Relaxed structures: Zn(0001) on Sr-ended SrZrO3(101) (orthorhombic perovskite structure)

The metal film is strained to fit the substrate, and the learned potential PET-MAD placed it. DFT then relaxed the substrate's upper half and the film's two nearest planes, with the rest of the film rigid.

The interface (48 O, 16 Sr, 92 Zn and 16 Zr atoms), relaxed in r2SCAN+rVV10:
172
Lattice="8.2028 -8.1875 0 8.2028 8.1875 0 0 0 27.6254" pbc="T T F"
O 4.224 2.042 5.5
O 12.426 2.042 5.5
O 10.363 -3.95 5.731
O 8.1 -2.052 5.69
O 2.164 -0.163 5.724
O 10.367 -0.163 5.724
O 10.363 4.237 5.731
O 8.1 6.135 5.69
Zr 4.192 -4.167 5.963
Zr 8.323 -4.082 5.985
Zr 0.126 -0.016 5.985
Zr 8.329 -0.016 5.985
Zr 4.196 0.063 5.964
Zr 12.399 0.063 5.964
Zr 4.192 4.021 5.963
Zr 8.323 4.106 5.985
O 4.343 -2.051 6.148
O 12.546 -2.051 6.148
O 8.42 -6.143 6.199
O 8.42 2.044 6.199
O 6.255 -4.208 6.287
O 6.255 0.105 6.282
O 14.457 0.106 6.282
O 6.255 3.98 6.287
Sr 2.253 -2.051 7.576
Sr 10.456 -2.051 7.576
Sr 6.393 -2.047 7.815
Sr 6.393 6.141 7.815
O 8.586 -3.769 7.916
O 0.383 -0.325 7.916
O 8.586 -0.325 7.916
O 3.889 0.325 7.914
O 12.092 0.325 7.914
O 3.889 3.769 7.914
O 12.092 3.769 7.914
O 8.586 4.418 7.916
Sr 6.082 2.047 8.014
Sr 14.284 2.047 8.014
Sr 10.238 -6.141 8.07
Sr 10.238 2.047 8.07
O 8.054 2.033 9.6
O 8.01 -6.136 9.721
O 6.238 -3.765 9.725
O 3.768 -2.046 9.698
O 6.224 -0.325 9.745
O 14.417 -0.318 9.706
O 6.202 4.412 9.719
O 11.945 -2.049 9.763
Zr 4.174 -4.069 9.996
Zr 8.297 -4.056 10.008
Zr 0.061 -0.034 10.013
Zr 4.151 -0.014 9.997
Zr 8.291 0.005 9.994
Zr 12.368 -0.009 10.009
Zr 4.155 4.097 9.995
Zr 8.27 4.101 10.01
O 12.719 2.056 10.132
O 4.529 2.035 10.174
O 10.316 -4.464 10.288
O 2.102 0.337 10.298
O 10.321 0.351 10.326
O 10.339 3.797 10.303
O 8.549 -2.031 10.411
O 8.504 6.142 10.398
Sr 6.33 -2.01 11.768
Sr 6.325 6.076 11.843
Sr 6.212 -6.108 11.87
Sr 2.321 -2.106 11.888
Sr 10.571 -2.015 11.942
O 7.991 3.723 11.942
O 7.991 -4.362 12.044
O 4.476 -3.747 12.032
O 4.355 -0.429 12.012
O 12.655 -0.284 12.029
O 16.125 0.267 12.047
O 7.971 0.356 12.028
Sr 6.194 2.119 11.991
O 4.408 4.381 12.03
Sr 9.959 -6.159 12.082
Sr 10.006 2.126 12.078
Zn 4.265 -0.304 13.962
Zn 12.891 0.047 14.024
Zn 8.023 0.175 13.987
Zn 4.391 4.131 14.013
Zn 7.723 -4.084 14.055
Zn 4.907 -3.82 14.05
Zn 15.757 -0.034 14.06
Zn 8.394 5.774 14.894
Zn 6.227 -6.063 15.026
Zn 10.211 -4.168 15.002
Zn 8.95 -1.965 15.04
Zn 6.371 -1.6 15.011
Zn 1.881 -0.474 14.976
Zn 10.39 0.26 15.035
Zn 3.345 1.823 15.025
Zn 6.733 3.674 15.006
Zn 10.534 4.562 15.009
Zn 14.145 -2.034 15.066
Zn 5.919 1.221 15.146
Zn 11.852 2.342 15.061
Zn 8.913 2.391 15.141
Zn 8.8 -6.3 15.173
Zn 11.623 -1.974 15.157
Zn 4.172 -2.219 16.189
Zn 8.073 -0.671 17.208
Zn 8.52 4.01 17.25
Zn 10.249 -5.686 17.308
Zn 7.697 -5.324 17.34
Zn 5.255 -4.99 17.255
Zn 11.661 -3.564 17.325
Zn 6.562 -2.827 17.342
Zn 13.073 -1.4 17.344
Zn 3.166 0.044 17.347
Zn 0.628 0.344 17.314
Zn 14.535 0.683 17.328
Zn 12.061 1.032 17.333
Zn 7.107 1.853 17.335
Zn 4.597 2.197 17.296
Zn 9.985 6.114 17.255
Zn 7.398 6.458 17.328
Zn 9.118 -3.223 17.367
Zn 10.546 -1.068 17.357
Zn 5.619 -0.347 17.377
Zn 9.597 1.447 17.435
Zn 11.072 3.706 17.423
Zn 5.961 4.347 17.424
Zn 8.907 -6.279 19.606
Zn 6.411 -5.923 19.606
Zn 10.334 -4.143 19.606
Zn 7.838 -3.787 19.606
Zn 5.341 -3.431 19.606
Zn 11.761 -2.007 19.606
Zn 9.264 -1.651 19.606
Zn 6.768 -1.296 19.606
Zn 4.271 -0.94 19.606
Zn 1.775 -0.584 19.606
Zn 15.684 -0.228 19.606
Zn 13.187 0.128 19.606
Zn 10.691 0.484 19.606
Zn 8.194 0.84 19.606
Zn 5.698 1.196 19.606
Zn 3.201 1.552 19.606
Zn 12.117 2.62 19.606
Zn 9.621 2.976 19.606
Zn 7.124 3.332 19.606
Zn 4.628 3.688 19.606
Zn 11.047 5.112 19.606
Zn 8.551 5.468 19.606
Zn 6.054 5.824 19.606
Zn 10.215 -5.686 21.976
Zn 7.719 -5.33 21.976
Zn 5.222 -4.974 21.976
Zn 11.642 -3.55 21.976
Zn 9.145 -3.194 21.976
Zn 6.649 -2.838 21.976
Zn 4.152 -2.482 21.976
Zn 13.068 -1.414 21.976
Zn 10.572 -1.058 21.976
Zn 8.075 -0.702 21.976
Zn 5.579 -0.346 21.976
Zn 3.082 0.01 21.976
Zn 0.586 0.366 21.976
Zn 14.495 0.722 21.976
Zn 11.998 1.078 21.976
Zn 9.502 1.434 21.976
Zn 7.005 1.79 21.976
Zn 4.509 2.146 21.976
Zn 10.928 3.57 21.976
Zn 8.432 3.926 21.976
Zn 5.935 4.281 21.976
Zn 9.858 6.061 21.976
Zn 7.362 6.417 21.976

The substrate's slab alone (48 O, 16 Sr and 16 Zr atoms), relaxed in r2SCAN+rVV10:
80
Lattice="8.2028 -8.1875 0 8.2028 8.1875 0 0 0 27.6254" pbc="T T F"
O 4.224 2.042 5.5
O 12.426 2.042 5.5
O 10.363 -3.95 5.731
O 8.1 -2.052 5.691
O 2.164 -0.163 5.724
O 10.367 -0.163 5.724
O 10.363 4.237 5.731
O 8.1 6.135 5.691
Zr 4.192 -4.167 5.963
Zr 8.323 -4.082 5.985
Zr 0.126 -0.016 5.985
Zr 8.329 -0.016 5.985
Zr 4.196 0.063 5.964
Zr 12.399 0.063 5.964
Zr 4.192 4.021 5.963
Zr 8.323 4.106 5.985
O 4.343 -2.051 6.148
O 12.546 -2.051 6.148
O 8.42 -6.143 6.198
O 8.42 2.044 6.198
O 6.255 -4.208 6.287
O 6.255 0.105 6.282
O 14.457 0.106 6.282
O 6.255 3.98 6.287
Sr 2.253 -2.051 7.576
Sr 10.456 -2.051 7.576
Sr 6.393 -2.047 7.815
Sr 6.393 6.141 7.815
O 8.586 -3.769 7.916
O 0.383 -0.325 7.916
O 8.586 -0.325 7.916
O 3.889 0.325 7.914
O 12.092 0.325 7.914
O 3.889 3.769 7.914
O 12.092 3.769 7.914
O 8.586 4.418 7.916
Sr 6.082 2.047 8.014
Sr 14.284 2.047 8.014
Sr 10.238 -6.141 8.07
Sr 10.238 2.047 8.07
O 7.948 -6.14 9.674
O 3.723 -2.046 9.722
O 11.925 -2.046 9.722
O 7.948 2.047 9.674
O 6.225 -3.711 9.774
O 6.225 -0.381 9.773
O 14.428 -0.381 9.773
O 6.225 4.476 9.774
Zr 4.166 -4.094 10.015
Zr 8.286 -4.069 10.03
Zr 0.083 -0.024 10.03
Zr 4.165 0.002 10.015
Zr 8.286 -0.024 10.03
Zr 12.368 0.002 10.015
Zr 4.166 4.094 10.015
Zr 8.286 4.118 10.03
O 10.319 -4.515 10.215
O 2.116 0.425 10.214
O 10.319 0.425 10.214
O 4.606 2.048 10.169
O 12.809 2.048 10.169
O 10.319 3.673 10.215
O 8.565 -2.046 10.441
O 8.565 6.141 10.441
Sr 2.435 -2.048 11.838
Sr 6.214 -2.046 11.776
Sr 10.638 -2.048 11.837
Sr 6.214 6.141 11.776
Sr 6.317 -6.14 11.893
Sr 6.317 2.048 11.893
O 8.085 -7.814 12.032
Sr 9.99 -6.14 11.982
O 8.084 -4.464 12.033
O 4.311 -3.724 12.006
O 12.514 -3.724 12.006
O 4.311 -0.369 12.006
O 12.514 -0.369 12.006
O 8.084 0.373 12.032
Sr 9.99 2.048 11.982
O 8.084 3.723 12.033

The strained film alone (92 Zn atoms), relaxed in r2SCAN+rVV10:
92
Lattice="8.2028 -8.1875 0 8.2028 8.1875 0 0 0 27.6254" pbc="T T F"
Zn 8.578 -6.166 14.322
Zn 6.082 -5.81 14.322
Zn 10.005 -4.031 14.322
Zn 7.508 -3.675 14.322
Zn 5.012 -3.319 14.322
Zn 13.928 -2.251 14.322
Zn 11.431 -1.895 14.322
Zn 8.935 -1.539 14.322
Zn 6.438 -1.183 14.322
Zn 3.942 -0.827 14.322
Zn 1.445 -0.471 14.322
Zn 15.354 -0.115 14.322
Zn 12.858 0.241 14.322
Zn 10.362 0.597 14.322
Zn 7.865 0.953 14.322
Zn 5.369 1.309 14.322
Zn 2.872 1.665 14.322
Zn 11.788 2.733 14.322
Zn 9.292 3.089 14.322
Zn 6.795 3.445 14.322
Zn 4.299 3.801 14.322
Zn 10.718 5.225 14.322
Zn 8.222 5.581 14.322
Zn 8.517 -7.687 16.72
Zn 9.943 -5.551 16.72
Zn 7.447 -5.195 16.72
Zn 4.95 -4.839 16.72
Zn 11.37 -3.415 16.72
Zn 8.873 -3.059 16.72
Zn 6.377 -2.703 16.72
Zn 3.88 -2.347 16.72
Zn 12.796 -1.279 16.72
Zn 10.3 -0.923 16.72
Zn 7.803 -0.567 16.72
Zn 5.307 -0.211 16.72
Zn 2.81 0.145 16.72
Zn 14.223 0.857 16.72
Zn 11.727 1.213 16.72
Zn 9.23 1.569 16.72
Zn 6.734 1.925 16.72
Zn 4.237 2.281 16.72
Zn 10.657 3.704 16.72
Zn 8.16 4.06 16.72
Zn 5.664 4.416 16.72
Zn 9.587 6.196 16.72
Zn 7.09 6.552 16.72
Zn 8.616 -6.152 19.001
Zn 6.12 -5.796 19.001
Zn 10.043 -4.016 19.001
Zn 7.546 -3.66 19.001
Zn 5.05 -3.304 19.001
Zn 13.966 -2.236 19.001
Zn 11.469 -1.88 19.001
Zn 8.973 -1.524 19.001
Zn 6.476 -1.168 19.001
Zn 3.98 -0.812 19.001
Zn 1.483 -0.456 19.001
Zn 15.393 -0.1 19.001
Zn 12.896 0.256 19.001
Zn 10.4 0.612 19.001
Zn 7.903 0.968 19.001
Zn 5.407 1.324 19.001
Zn 2.91 1.68 19.001
Zn 11.826 2.748 19.001
Zn 9.33 3.104 19.001
Zn 6.833 3.46 19.001
Zn 4.337 3.816 19.001
Zn 10.756 5.24 19.001
Zn 8.26 5.596 19.001
Zn 8.497 -7.694 21.371
Zn 9.924 -5.558 21.371
Zn 7.428 -5.202 21.371
Zn 4.931 -4.846 21.371
Zn 11.351 -3.422 21.371
Zn 8.854 -3.067 21.371
Zn 6.358 -2.711 21.371
Zn 3.861 -2.355 21.371
Zn 12.777 -1.287 21.371
Zn 10.281 -0.931 21.371
Zn 7.784 -0.575 21.371
Zn 5.288 -0.219 21.371
Zn 2.791 0.137 21.371
Zn 14.204 0.849 21.371
Zn 11.707 1.205 21.371
Zn 9.211 1.561 21.371
Zn 6.714 1.917 21.371
Zn 4.218 2.273 21.371
Zn 10.637 3.697 21.371
Zn 8.141 4.053 21.371
Zn 5.644 4.409 21.371
Zn 9.567 6.189 21.371
Zn 7.071 6.545 21.371
